Relaxed structures from a DFT study of these cases:
- dicarbonyl(methylcyclopentadienyl)(nitrosyl)molybdenum adsorbed on a full inhibitor layer of (dimethylamino)trimethylsilane (bound by SiMe3(NMe2) → SiC5H14N* + ½ H2; 2.0 per nm²) on bare Mo(110)
- the reaction Mo(MeCp)(CO)2(NO) → O* + C8H7MoNO2* (Mo(MeCp)(CO)2(NO) = dicarbonyl(methylcyclopentadienyl)(nitrosyl)molybdenum) at a full inhibitor layer of (dimethylamino)trimethylsilane (bound by SiMe3(NMe2) → SiC5H14N* + ½ H2; 2.0 per nm²) on bare Mo(110)
- the reaction Mo(MeCp)(CO)2(NO) → Mo(MeCp)(CO)2(NO)* (between the inhibitors; Mo(MeCp)(CO)2(NO) = dicarbonyl(methylcyclopentadienyl)(nitrosyl)molybdenum) at a full inhibitor layer of (dimethylamino)trimethylsilane (bound by SiMe3(NMe2) → SiC5H14N* + ½ H2; 2.0 per nm²) on bare Mo(110)
- the reaction [C5H14NSi]* + Mo(MeCp)(CO)2(NO) → MeCp* + [C5H14NSi]Mo(CO)2(NO)* (Mo(MeCp)(CO)2(NO) = dicarbonyl(methylcyclopentadienyl)(nitrosyl)molybdenum) at a full inhibitor layer of (dimethylamino)trimethylsilane (bound by SiMe3(NMe2) → SiC5H14N* + ½ H2; 2.0 per nm²) on bare Mo(110)
- dicarbonyl(methylcyclopentadienyl)(nitrosyl)molybdenum adsorbed on a full inhibitor layer of (dimethylamino)trimethylsilane (bound by SiMe3(NMe2) → SiC5H14N* + ½ H2; 2.0 per nm²), less one molecule per cell, on bare Mo(110)
- the reaction Mo(MeCp)(CO)2(NO) → O* + C8H7MoNO2* (Mo(MeCp)(CO)2(NO) = dicarbonyl(methylcyclopentadienyl)(nitrosyl)molybdenum) at a full inhibitor layer of (dimethylamino)trimethylsilane (bound by SiMe3(NMe2) → SiC5H14N* + ½ H2; 2.0 per nm²), less one molecule per cell, on bare Mo(110)

They can include metastable forms and reference structures, such as a clean host or a free molecule. Learned potentials proposed many of the starting structures, and made any amorphous part.

A slab (C23H49Mo89N4O3Si3), relaxed in r2SCAN+rVV10 with the first 44 atoms held:
171
Lattice="12.9631 0 0 -6.1003 11.8623 0 0 0 30" pbc="T T F"
Mo 6.482 0 6
Mo 9.15 0.539 6
Mo 11.819 1.078 6
Mo 1.525 1.618 6
Mo 4.194 2.157 6
Mo 6.863 2.696 6
Mo 9.532 3.235 6
Mo -0.762 3.774 6
Mo 1.906 4.314 6
Mo 4.575 4.853 6
Mo 7.244 5.392 6
Mo -3.05 5.931 6
Mo -0.381 6.47 6
Mo 2.288 7.01 6
Mo 4.957 7.549 6
Mo 7.625 8.088 6
Mo -2.669 8.627 6
Mo 0 9.166 6
Mo 2.669 9.706 6
Mo 5.338 10.245 6
Mo -4.957 10.784 6
Mo -2.288 11.323 6
Mo 0 0 8.223
Mo 2.669 0.539 8.223
Mo 5.338 1.078 8.223
Mo 8.007 1.618 8.223
Mo 10.676 2.157 8.223
Mo 0.381 2.696 8.223
Mo 3.05 3.235 8.223
Mo 5.719 3.774 8.223
Mo 8.388 4.314 8.223
Mo -1.906 4.853 8.223
Mo 0.763 5.392 8.223
Mo 3.431 5.931 8.223
Mo 6.1 6.47 8.223
Mo 8.769 7.01 8.223
Mo -1.525 7.549 8.223
Mo 1.144 8.088 8.223
Mo 3.813 8.627 8.223
Mo 6.482 9.166 8.223
Mo -3.813 9.706 8.223
Mo -1.144 10.245 8.223
Mo 1.525 10.784 8.223
Mo 4.194 11.323 8.223
Mo -0.76 3.759 10.425
Mo 4.959 7.544 10.447
Mo 7.606 8.101 10.439
Mo -2.283 11.319 10.45
Mo 6.476 0.004 10.452
Mo 9.147 0.533 10.466
Mo 11.822 1.083 10.456
Mo 1.531 1.623 10.469
Mo 4.191 2.138 10.465
Mo 6.879 2.706 10.475
Mo 9.543 3.244 10.467
Mo 1.895 4.304 10.465
Mo 4.568 4.838 10.452
Mo 7.242 5.394 10.471
Mo 9.905 5.915 10.471
Mo -0.386 6.457 10.474
Mo 2.297 7.027 10.455
Mo -2.676 8.62 10.466
Mo 0.002 9.178 10.455
Mo 2.672 9.714 10.466
Mo 5.333 10.226 10.463
Mo -4.948 10.797 10.471
Mo 12.943 0.022 12.581
Mo 5.339 1.071 12.596
Mo 8.016 1.642 12.57
Mo 10.709 2.226 12.579
Mo 3.021 3.279 12.633
Mo 5.685 3.771 12.583
Mo -1.965 4.898 12.629
Mo 0.773 5.417 12.573
Mo 3.444 5.939 12.573
Mo 6.123 6.437 12.564
Mo 8.758 6.99 12.578
Mo -1.476 7.579 12.629
Mo 1.154 8.096 12.586
Mo 6.484 9.163 12.576
Mo -3.802 9.701 12.577
Mo -1.11 10.217 12.562
Mo 4.161 11.385 12.597
Mo 2.68 0.506 12.681
Mo 0.407 2.686 12.666
Mo 3.815 8.587 12.7
Mo 1.558 10.744 12.675
Mo 8.341 4.244 12.785
C -2.616 6.43 14.322
H -3.589 7.047 14.482
C 1.56 3.092 14.601
C 2.719 11.266 14.573
H 3.796 11.626 14.645
H 2.661 3.358 14.7
H -1.87 7.145 14.77
H 12.487 0.079 14.934
H 6.075 8.404 14.928
H 4.873 0.266 15.045
H 8.294 0.237 15.063
N 2.763 0.437 15.078
H 1.099 3.952 15.107
N 3.973 8.626 15.071
N 8.439 4.355 15.205
H 0.799 8.228 15.243
H 5.514 10.081 15.172
H -2.718 10.287 15.218
H -4.48 10.512 15.198
H 4.276 1.92 15.324
H 4.546 6.605 15.308
H 2.795 6.879 15.347
H 9.271 2.414 15.39
H -1.384 3.337 15.387
H 6.34 4.54 15.375
H 7.212 6.081 15.382
H 7.498 2.488 15.466
C 5.338 9.044 15.453
C 4.097 0.868 15.551
C -3.54 10.923 15.576
Si 1.474 1.57 15.667
C 7.239 5.048 15.738
Si 9.966 5.222 15.685
C 3.759 7.285 15.657
Si 2.738 9.799 15.711
C -0.121 0.607 15.831
C 8.423 2.987 15.77
C 1.129 8.906 16.038
H 12.036 1.29 16.111
C -1.642 4.043 16.178
H 0.333 9.649 16.157
H -0.747 4.64 16.385
H 5.513 8.918 16.529
H 4.204 0.71 16.632
H 6.849 11.728 16.631
H -3.545 10.89 16.676
H 7.232 5.042 16.835
H 3.802 7.328 16.754
H 8.455 3.008 16.87
H 1.205 8.328 16.965
H 11.058 3.503 17.093
H 8.863 7.007 17.078
C 9.602 6.22 17.237
O 1.891 5.378 17.426
C 3.335 10.353 17.411
H 4.224 10.985 17.354
C 1.874 1.985 17.462
H 2.79 2.566 17.571
O 5.632 2.786 17.622
H -2.429 6.697 17.557
H 1.054 2.587 17.868
H 2.542 10.941 17.885
H 1.959 1.083 18.077
C 2.825 5.255 18.092
H 9.253 5.596 18.066
H 3.557 9.511 18.075
C 5.132 3.642 18.215
O 6.038 7.224 18.397
N 5.344 6.341 18.752
Mo 4.298 4.99 19.384
H 4.018 1.408 20.12
H 2.031 3.268 20.53
H 5.653 1.812 20.652
C 4.597 1.886 20.911
C 2.878 3.83 20.895
C 4.18 3.308 21.1
C 2.882 5.215 21.25
H 2.034 5.881 21.221
C 4.998 4.372 21.575
C 4.195 5.544 21.671
H 4.436 1.322 21.832
H 6.043 4.292 21.834
H 4.53 6.516 22

A slab (C23H49Mo89N4O3Si3), relaxed in r2SCAN+rVV10 with the first 44 atoms held:
171
Lattice="12.9631 0 0 -6.1003 11.8623 0 0 0 30" pbc="T T F"
Mo 6.482 0 6
Mo 9.15 0.539 6
Mo 11.819 1.078 6
Mo 1.525 1.618 6
Mo 4.194 2.157 6
Mo 6.863 2.696 6
Mo 9.532 3.235 6
Mo -0.762 3.774 6
Mo 1.906 4.314 6
Mo 4.575 4.853 6
Mo 7.244 5.392 6
Mo -3.05 5.931 6
Mo -0.381 6.47 6
Mo 2.288 7.01 6
Mo 4.957 7.549 6
Mo 7.625 8.088 6
Mo -2.669 8.627 6
Mo 0 9.166 6
Mo 2.669 9.706 6
Mo 5.338 10.245 6
Mo -4.957 10.784 6
Mo -2.288 11.323 6
Mo 0 0 8.223
Mo 2.669 0.539 8.223
Mo 5.338 1.078 8.223
Mo 8.007 1.618 8.223
Mo 10.676 2.157 8.223
Mo 0.381 2.696 8.223
Mo 3.05 3.235 8.223
Mo 5.719 3.774 8.223
Mo 8.388 4.314 8.223
Mo -1.906 4.853 8.223
Mo 0.763 5.392 8.223
Mo 3.431 5.931 8.223
Mo 6.1 6.47 8.223
Mo 8.769 7.01 8.223
Mo -1.525 7.549 8.223
Mo 1.144 8.088 8.223
Mo 3.813 8.627 8.223
Mo 6.482 9.166 8.223
Mo -3.813 9.706 8.223
Mo -1.144 10.245 8.223
Mo 1.525 10.784 8.223
Mo 4.194 11.323 8.223
Mo -0.759 3.758 10.425
Mo 4.959 7.544 10.446
Mo 7.606 8.1 10.44
Mo 6.477 0.004 10.452
Mo 9.147 0.534 10.465
Mo 11.821 1.083 10.456
Mo 1.531 1.622 10.469
Mo 4.192 2.137 10.464
Mo 6.879 2.708 10.476
Mo 9.541 3.244 10.469
Mo 1.896 4.305 10.464
Mo 4.569 4.84 10.453
Mo 7.243 5.394 10.471
Mo 9.906 5.915 10.471
Mo -0.386 6.457 10.474
Mo 2.298 7.027 10.457
Mo -2.677 8.619 10.466
Mo 0.001 9.177 10.453
Mo 2.672 9.714 10.465
Mo 5.333 10.225 10.464
Mo -4.948 10.798 10.471
Mo -2.283 11.318 10.45
Mo 12.946 0.021 12.582
Mo 5.337 1.07 12.594
Mo 8.019 1.638 12.574
Mo 10.713 2.225 12.579
Mo 3.019 3.279 12.623
Mo 5.688 3.774 12.583
Mo -1.963 4.897 12.628
Mo 0.774 5.417 12.572
Mo 3.447 5.946 12.574
Mo 6.123 6.44 12.569
Mo 8.755 6.988 12.582
Mo -1.478 7.58 12.629
Mo 1.151 8.099 12.584
Mo 6.483 9.162 12.573
Mo -3.803 9.703 12.577
Mo -1.115 10.218 12.562
Mo 4.163 11.385 12.596
Mo 2.678 0.508 12.686
Mo 0.406 2.685 12.666
Mo 3.811 8.594 12.706
Mo 1.552 10.745 12.669
Mo 8.347 4.239 12.785
C -2.614 6.433 14.322
H -3.59 7.043 14.485
C 1.563 3.11 14.593
C 2.701 11.29 14.558
H 3.79 11.614 14.637
H 2.666 3.363 14.684
H -1.87 7.153 14.765
H 12.559 0.04 14.966
H 4.883 0.305 15.032
H 8.301 0.277 15.047
H 6.021 8.394 15.009
N 2.773 0.47 15.092
H 1.117 3.983 15.095
N 3.92 8.645 15.086
N 8.477 4.329 15.213
H 0.741 8.264 15.242
H 5.481 10.079 15.199
H -2.7 10.323 15.25
H -4.461 10.54 15.231
H 4.282 1.959 15.328
H 4.474 6.621 15.297
H 2.728 6.901 15.334
H 9.337 2.395 15.363
H -1.331 3.368 15.391
H 6.376 4.477 15.357
H 7.22 6.028 15.439
C 4.11 0.905 15.548
H 7.567 2.45 15.485
C 5.281 9.051 15.499
C -3.523 10.958 15.603
Si 1.483 1.603 15.683
Si 9.987 5.225 15.689
C 3.692 7.299 15.656
Si 2.686 9.829 15.707
C -0.102 0.622 15.849
C 8.495 2.959 15.768
C 7.261 4.983 15.754
C 1.068 8.951 16.03
H 12.028 1.295 16.065
H 0.276 9.701 16.129
C -1.599 4.071 16.181
H -0.716 4.688 16.379
O 4.165 4.328 16.507
H 4.227 0.733 16.627
H 5.419 8.955 16.583
H -3.527 10.936 16.704
H 6.857 11.784 16.685
H 3.732 7.324 16.755
H 8.565 2.976 16.868
H 7.237 4.933 16.852
H 1.134 8.394 16.971
H 11.12 3.53 17.101
H 8.87 7.003 17.082
C 9.607 6.213 17.242
C 3.261 10.4 17.409
H 4.16 11.019 17.364
C 1.883 2.045 17.473
H 2.794 2.633 17.572
N 4.386 4.76 17.579
H -2.429 6.686 17.579
H 1.061 2.647 17.873
H 2.465 11.007 17.854
H 1.968 1.153 18.103
H 9.247 5.584 18.062
H 3.449 9.568 18.094
H 6.779 2.382 18.349
H 5.116 1.79 18.358
O 6.578 7.66 18.502
C 5.878 6.784 18.776
C 5.961 2.058 18.993
Mo 4.748 5.25 19.29
C 3.198 6.475 19.377
O 2.279 7.169 19.444
H 6.283 1.155 19.518
C 5.58 3.123 19.967
H 7.476 4.258 20.263
H 3.427 2.683 20.362
C 6.431 4.128 20.502
C 4.297 3.289 20.567
C 5.681 4.903 21.44
C 4.365 4.383 21.47
H 6.053 5.732 22.022
H 3.549 4.757 22.07

A slab (C23H49Mo89N4O3Si3), relaxed in r2SCAN+rVV10 with the first 44 atoms held:
171
Lattice="12.9631 0 0 -6.1003 11.8623 0 0 0 30" pbc="T T F"
Mo 6.482 0 6
Mo 9.15 0.539 6
Mo 11.819 1.078 6
Mo 1.525 1.618 6
Mo 4.194 2.157 6
Mo 6.863 2.696 6
Mo 9.532 3.235 6
Mo -0.762 3.774 6
Mo 1.906 4.314 6
Mo 4.575 4.853 6
Mo 7.244 5.392 6
Mo -3.05 5.931 6
Mo -0.381 6.47 6
Mo 2.288 7.01 6
Mo 4.957 7.549 6
Mo 7.625 8.088 6
Mo -2.669 8.627 6
Mo 0 9.166 6
Mo 2.669 9.706 6
Mo 5.338 10.245 6
Mo -4.957 10.784 6
Mo -2.288 11.323 6
Mo 0 0 8.223
Mo 2.669 0.539 8.223
Mo 5.338 1.078 8.223
Mo 8.007 1.618 8.223
Mo 10.676 2.157 8.223
Mo 0.381 2.696 8.223
Mo 3.05 3.235 8.223
Mo 5.719 3.774 8.223
Mo 8.388 4.314 8.223
Mo -1.906 4.853 8.223
Mo 0.763 5.392 8.223
Mo 3.431 5.931 8.223
Mo 6.1 6.47 8.223
Mo 8.769 7.01 8.223
Mo -1.525 7.549 8.223
Mo 1.144 8.088 8.223
Mo 3.813 8.627 8.223
Mo 6.482 9.166 8.223
Mo -3.813 9.706 8.223
Mo -1.144 10.245 8.223
Mo 1.525 10.784 8.223
Mo 4.194 11.323 8.223
Mo 9.172 0.511 10.423
Mo 4.187 2.147 10.446
Mo 6.815 2.724 10.415
Mo 4.542 4.884 10.442
Mo -0.375 6.465 10.436
Mo -2.673 8.63 10.448
Mo 2.673 9.703 10.425
Mo 5.366 10.215 10.413
Mo -4.949 10.808 10.445
Mo 6.483 0.005 10.517
Mo 11.809 1.076 10.457
Mo 1.546 1.632 10.458
Mo 9.536 3.245 10.464
Mo -0.773 3.767 10.461
Mo 1.913 4.335 10.472
Mo 7.258 5.398 10.483
Mo 9.915 5.921 10.482
Mo 2.263 7.014 10.467
Mo 4.96 7.533 10.455
Mo 7.652 8.087 10.456
Mo 0.018 9.167 10.472
Mo -2.283 11.339 10.487
Mo 0.066 0.009 12.527
Mo 8.04 1.692 12.515
Mo 6.131 6.526 12.548
Mo 3.787 8.645 12.522
Mo 0.347 2.672 12.6
Mo 3.075 3.307 12.573
Mo 5.689 3.765 12.589
Mo -1.948 4.8 12.6
Mo 0.809 5.352 12.611
Mo -1.54 7.544 12.582
Mo 1.142 8.071 12.61
Mo 6.474 9.221 12.607
Mo -3.823 9.645 12.615
Mo -1.159 10.222 12.63
Mo 4.244 11.277 12.601
Mo 2.625 0.582 12.74
Mo 10.734 2.143 12.689
Mo 8.376 4.364 12.696
Mo 8.809 7.014 12.722
Mo 1.556 10.817 12.747
Mo 5.323 1.129 12.799
Mo 3.484 6.023 12.754
C 8.902 0.443 14.015
C 6.725 2.416 14.103
N -0.143 11.249 14.131
O 10.2 0.703 14.311
C 1.406 3.573 14.346
O 6.884 3.734 14.367
C -3.072 8.099 14.399
H 2.538 3.644 14.495
H -1.917 8.041 14.466
H -3.218 9.233 14.513
C 4.652 9.372 14.46
H 1.05 4.565 14.733
H 6.102 7.065 14.654
H 5.724 9.172 14.74
O -0.97 10.32 14.725
H 1.338 7.499 14.944
H 4.461 10.374 14.877
Mo 7.199 0.685 15.029
H 5.821 5.315 15.033
N 4.08 6.512 15.12
N 2.176 0.869 15.261
C 5.531 6.336 15.274
H 1.366 9.246 15.284
H -5.426 11.225 15.406
H 11.998 0.904 15.472
H 4.002 1.94 15.463
H 4.127 0.169 15.575
H 9.204 4.421 15.564
H -1.399 5.003 15.567
Si 3.649 8.214 15.557
C 1.777 8.282 15.592
Si 1.123 2.29 15.682
H -3.778 10.69 15.721
C 3.522 1.036 15.846
H 3.764 4.545 15.768
H -1.311 2.567 15.866
C -4.482 11.508 15.873
H 2.368 5.621 16.002
C 3.454 5.553 16.048
C -0.616 1.746 16.063
H 7.369 8.433 16.084
H 8.04 5.507 16.319
H 5.855 6.549 16.303
Si -3.222 7.701 16.251
C 9.02 5.049 16.453
H 9.051 2.45 16.623
H 6.449 3.838 16.612
C -1.592 5.476 16.551
N -2.918 6.047 16.622
H 1.404 8.071 16.603
H 3.518 11.719 16.616
H -0.826 6.238 16.704
H -0.918 8.569 16.715
C 8.646 0.276 16.822
C 8.346 1.664 16.837
H 3.468 1.094 16.943
C 8.057 8.208 16.901
H -4.632 11.633 16.957
H -0.69 1.482 17.124
C 6.959 1.821 17.13
H 3.778 5.731 17.082
H -2.133 9.762 17.095
C 1.352 11.427 17.105
C -1.911 8.694 17.151
H 1.233 10.357 17.156
C 6.419 0.514 17.287
C 1.713 2.976 17.338
H 8.971 4.394 17.335
H -1.467 4.699 17.319
C 4.193 8.53 17.333
H 5.147 2.923 17.387
C 6.224 3.096 17.376
H 2.733 3.357 17.351
H 5.393 0.281 17.522
H 7.612 7.439 17.535
H 5.278 8.528 17.457
H 8.159 9.111 17.508
H 1.046 3.801 17.613
H 3.841 9.526 17.619
H 3.759 7.827 18.05
H 1.625 2.223 18.126
H -1.879 8.4 18.204
H 6.507 3.51 18.349

A slab (C23H49Mo89N4O3Si3), relaxed in r2SCAN+rVV10 with the first 44 atoms held:
171
Lattice="12.9631 0 0 -6.1003 11.8623 0 0 0 30" pbc="T T F"
Mo 6.482 0 6
Mo 9.15 0.539 6
Mo 11.819 1.078 6
Mo 1.525 1.618 6
Mo 4.194 2.157 6
Mo 6.863 2.696 6
Mo 9.532 3.235 6
Mo -0.762 3.774 6
Mo 1.906 4.314 6
Mo 4.575 4.853 6
Mo 7.244 5.392 6
Mo -3.05 5.931 6
Mo -0.381 6.47 6
Mo 2.288 7.01 6
Mo 4.957 7.549 6
Mo 7.625 8.088 6
Mo -2.669 8.627 6
Mo 0 9.166 6
Mo 2.669 9.706 6
Mo 5.338 10.245 6
Mo -4.957 10.784 6
Mo -2.288 11.323 6
Mo 0 0 8.223
Mo 2.669 0.539 8.223
Mo 5.338 1.078 8.223
Mo 8.007 1.618 8.223
Mo 10.676 2.157 8.223
Mo 0.381 2.696 8.223
Mo 3.05 3.235 8.223
Mo 5.719 3.774 8.223
Mo 8.388 4.314 8.223
Mo -1.906 4.853 8.223
Mo 0.763 5.392 8.223
Mo 3.431 5.931 8.223
Mo 6.1 6.47 8.223
Mo 8.769 7.01 8.223
Mo -1.525 7.549 8.223
Mo 1.144 8.088 8.223
Mo 3.813 8.627 8.223
Mo 6.482 9.166 8.223
Mo -3.813 9.706 8.223
Mo -1.144 10.245 8.223
Mo 1.525 10.784 8.223
Mo 4.194 11.323 8.223
Mo 9.178 0.509 10.411
Mo 4.182 2.142 10.441
Mo 6.812 2.726 10.408
Mo 4.535 4.881 10.44
Mo -0.376 6.467 10.442
Mo 4.947 7.532 10.447
Mo 7.644 8.086 10.448
Mo 2.667 9.699 10.415
Mo 5.368 10.215 10.415
Mo -4.936 10.803 10.448
Mo 11.819 1.072 10.454
Mo 1.549 1.63 10.454
Mo 9.537 3.238 10.455
Mo -0.77 3.771 10.463
Mo 1.911 4.332 10.469
Mo 7.243 5.386 10.457
Mo 9.909 5.913 10.463
Mo 2.255 7.013 10.463
Mo -2.648 8.649 10.483
Mo 0.006 9.177 10.505
Mo -2.27 11.326 10.519
Mo 0.381 11.861 10.495
Mo 8.075 1.724 12.515
Mo 6.093 6.53 12.537
Mo 3.754 8.655 12.518
Mo -5.995 11.849 12.529
Mo 0.383 2.65 12.593
Mo 3.084 3.302 12.557
Mo 5.681 3.777 12.573
Mo -1.954 4.773 12.585
Mo 0.797 5.362 12.602
Mo 8.744 6.964 12.644
Mo -1.575 7.519 12.593
Mo 1.085 8.148 12.628
Mo 6.444 9.212 12.594
Mo -3.826 9.622 12.646
Mo 4.254 11.272 12.588
Mo 10.769 2.127 12.666
Mo 8.354 4.38 12.687
Mo 3.449 6.033 12.746
Mo 1.525 10.863 12.729
Mo 2.68 0.506 12.758
Mo 5.387 1.112 12.781
Mo -1.257 10.055 13.597
N 0.019 11.479 13.903
C 8.981 0.528 14.028
C 6.819 2.486 14.126
O 10.285 0.705 14.307
C 1.423 3.552 14.342
C -3.227 7.903 14.348
O 6.886 3.807 14.362
H 2.554 3.655 14.484
H -2.071 7.842 14.463
C 4.593 9.393 14.461
H 6.099 7.137 14.575
H -3.45 9.008 14.555
H 1.047 4.536 14.732
H 5.669 9.217 14.74
H 4.379 10.386 14.887
Mo 7.288 0.763 15.022
H 5.896 5.388 15.044
H 1.374 7.339 14.974
N 4.102 6.522 15.093
H -2.04 5.163 15.216
C 5.561 6.407 15.228
H 1.292 9.094 15.191
N 2.297 0.887 15.264
O -1.449 9.861 15.287
H 12.14 0.765 15.444
H 4.04 2.092 15.445
H 9.829 3.785 15.409
H -5.198 11.151 15.455
H 4.301 0.344 15.557
C 1.749 8.181 15.584
Si 3.618 8.203 15.555
Si 1.183 2.257 15.676
H 3.852 4.537 15.72
C 3.632 1.156 15.832
H -3.512 10.747 15.815
H 11.698 2.394 15.883
C 10.183 4.706 15.891
C -4.28 11.512 15.921
C 3.527 5.534 16.024
H 2.44 5.575 16.011
C -0.52 1.614 16.052
Si -3.506 7.308 16.129
N 9.087 5.617 16.151
H 5.89 6.689 16.236
H 7.31 8.576 16.186
H 7.612 4.214 16.571
H -1.083 7.066 16.635
H 1.351 8.032 16.594
H 9.708 0.044 16.673
H 5.648 3.365 16.817
H -2.244 4.426 16.817
C 8.68 0.312 16.866
H 3.584 1.205 16.927
C 8.087 8.315 16.907
H 1.492 10.221 16.901
C 8.202 1.632 17.046
H 8.814 2.518 17.028
C 1.474 11.294 16.98
H -4.457 11.676 16.996
H -0.565 1.322 17.106
C 8.132 5.036 17.062
H 3.877 5.707 17.051
C -1.938 7.533 17.133
C 6.42 0.211 17.22
C 6.794 1.582 17.27
C 1.727 2.979 17.333
H 2.726 3.413 17.346
C 4.161 8.521 17.331
H -1.69 8.585 17.273
H -4.442 9.248 17.271
H 7.381 5.762 17.369
H -0.675 11.677 17.354
H 5.244 8.562 17.454
H 1.016 3.766 17.604
H 3.771 9.5 17.627
C 5.899 2.719 17.659
H 7.624 7.826 17.765
H 8.613 4.648 17.978
H 3.755 7.794 18.041
H 1.679 2.223 18.123
H 4.971 2.341 18.085
H -2.06 7.055 18.111
H 6.384 3.339 18.416

A slab (C23H49Mo89N4O3Si3), relaxed in r2SCAN+rVV10 with the first 44 atoms held:
171
Lattice="12.9631 0 0 -6.1003 11.8623 0 0 0 30" pbc="T T F"
Mo 6.482 0 6
Mo 9.15 0.539 6
Mo 11.819 1.078 6
Mo 1.525 1.618 6
Mo 4.194 2.157 6
Mo 6.863 2.696 6
Mo 9.532 3.235 6
Mo -0.762 3.774 6
Mo 1.906 4.314 6
Mo 4.575 4.853 6
Mo 7.244 5.392 6
Mo -3.05 5.931 6
Mo -0.381 6.47 6
Mo 2.288 7.01 6
Mo 4.957 7.549 6
Mo 7.625 8.088 6
Mo -2.669 8.627 6
Mo 0 9.166 6
Mo 2.669 9.706 6
Mo 5.338 10.245 6
Mo -4.957 10.784 6
Mo -2.288 11.323 6
Mo 0 0 8.223
Mo 2.669 0.539 8.223
Mo 5.338 1.078 8.223
Mo 8.007 1.618 8.223
Mo 10.676 2.157 8.223
Mo 0.381 2.696 8.223
Mo 3.05 3.235 8.223
Mo 5.719 3.774 8.223
Mo 8.388 4.314 8.223
Mo -1.906 4.853 8.223
Mo 0.763 5.392 8.223
Mo 3.431 5.931 8.223
Mo 6.1 6.47 8.223
Mo 8.769 7.01 8.223
Mo -1.525 7.549 8.223
Mo 1.144 8.088 8.223
Mo 3.813 8.627 8.223
Mo 6.482 9.166 8.223
Mo -3.813 9.706 8.223
Mo -1.144 10.245 8.223
Mo 1.525 10.784 8.223
Mo 4.194 11.323 8.223
Mo 6.479 0.012 10.431
Mo 11.832 1.065 10.439
Mo 4.193 2.131 10.443
Mo 7.249 5.421 10.441
Mo -0.358 6.472 10.42
Mo 9.16 0.549 10.491
Mo 1.535 1.62 10.469
Mo 6.862 2.705 10.46
Mo 9.523 3.216 10.464
Mo -0.774 3.756 10.463
Mo 1.908 4.309 10.455
Mo 4.569 4.839 10.456
Mo -3.044 5.936 10.465
Mo 2.307 7.033 10.493
Mo 4.961 7.549 10.459
Mo 7.633 8.102 10.467
Mo -2.674 8.622 10.458
Mo 0.001 9.164 10.461
Mo 2.673 9.712 10.46
Mo 5.316 10.219 10.49
Mo -4.947 10.805 10.465
Mo -2.294 11.315 10.459
Mo 5.675 3.794 12.545
Mo -1.87 4.889 12.539
Mo 6.135 6.478 12.546
Mo 0.007 -0.001 12.589
Mo 5.325 1.085 12.556
Mo 0.329 2.643 12.586
Mo 3.001 3.259 12.614
Mo 8.452 4.33 12.604
Mo 0.798 5.361 12.614
Mo 3.459 5.963 12.57
Mo -1.555 7.579 12.596
Mo 1.1 8.022 12.609
Mo 6.507 9.156 12.59
Mo -3.776 9.679 12.616
Mo -1.08 10.278 12.572
Mo 1.512 10.769 12.599
Mo 4.233 11.36 12.613
Mo 2.675 0.555 12.744
Mo 7.943 1.623 12.664
Mo 8.789 6.991 12.711
Mo 10.657 2.136 12.762
Mo 3.835 8.608 12.83
C 1.532 3.507 14.398
C 2.955 10.449 14.376
C 8.886 2.901 14.457
H 8.671 4.026 14.536
C -3.155 8.011 14.474
H -2.004 8.196 14.468
H 0.573 2.93 14.619
H 2.001 11.052 14.556
H -3.516 9.075 14.668
H 3.725 11.196 14.714
H 1.305 4.522 14.812
H 1.007 7.497 14.94
C 10.195 2.469 14.99
H 11.07 3.12 15.023
C 7.914 2.03 15.108
H 6.236 8.062 15.121
N 2.636 0.833 15.188
H 6.868 2.287 15.185
H 4.977 3.269 15.169
H 4.82 6.058 15.177
H 3.054 6.229 15.209
N 4.122 8.045 15.16
H 0.533 0.603 15.314
H 4.741 0.63 15.398
H 7.36 6.256 15.414
H 5.496 9.64 15.421
H -4.653 10.958 15.383
H -2.27 10.988 15.496
H -1.011 6.019 15.55
C 3.994 6.651 15.586
C 5.411 8.572 15.639
H 0.38 9.001 15.622
C 1.439 0.137 15.715
Si 2.59 2.596 15.654
H -2.382 4.953 15.677
C 1.176 8.259 15.723
Si 2.816 9.137 15.675
C 3.823 0.18 15.783
C 9.961 1.486 16.003
C 4.307 3.237 16.03
C 8.603 1.229 16.059
H 8.073 4.87 16.22
C -1.895 5.804 16.165
Si -2.982 7.334 16.215
H 5.34 11.817 16.256
H 4.201 4.253 16.415
C 7.624 5.857 16.404
H 8.132 0.516 16.725
H 4.004 6.561 16.684
H 1.053 7.746 16.684
H 5.509 8.414 16.72
H 1.399 0.172 16.812
C 11.04 0.83 16.786
H 4.768 2.643 16.825
H 3.816 0.251 16.882
H 11.878 1.509 16.941
H -1.316 9.022 16.856
H 6.724 5.693 17
H -1.448 5.492 17.141
N 8.565 6.717 17.151
H 0.672 2.503 17.299
C 1.734 2.747 17.322
C -2.246 8.664 17.3
H 7.505 8.567 17.385
H -2.916 9.523 17.376
C 3.121 9.669 17.444
H 1.818 3.789 17.648
H 4.019 10.268 17.584
H 10.688 0.508 17.767
H 2.272 10.249 17.816
C 7.878 7.728 17.98
H 2.201 2.135 18.1
H 3.199 8.783 18.084
Mo 9.677 5.08 18.303
H -2.022 8.316 18.31
H 7.038 7.258 18.494
H 8.563 8.111 18.733
C 10.801 3.576 18.94
O 11.473 2.732 19.348
N 8.285 4.494 19.289
C -2.485 6.091 19.727
O 7.447 4.149 20.044
O -2.083 6.659 20.657
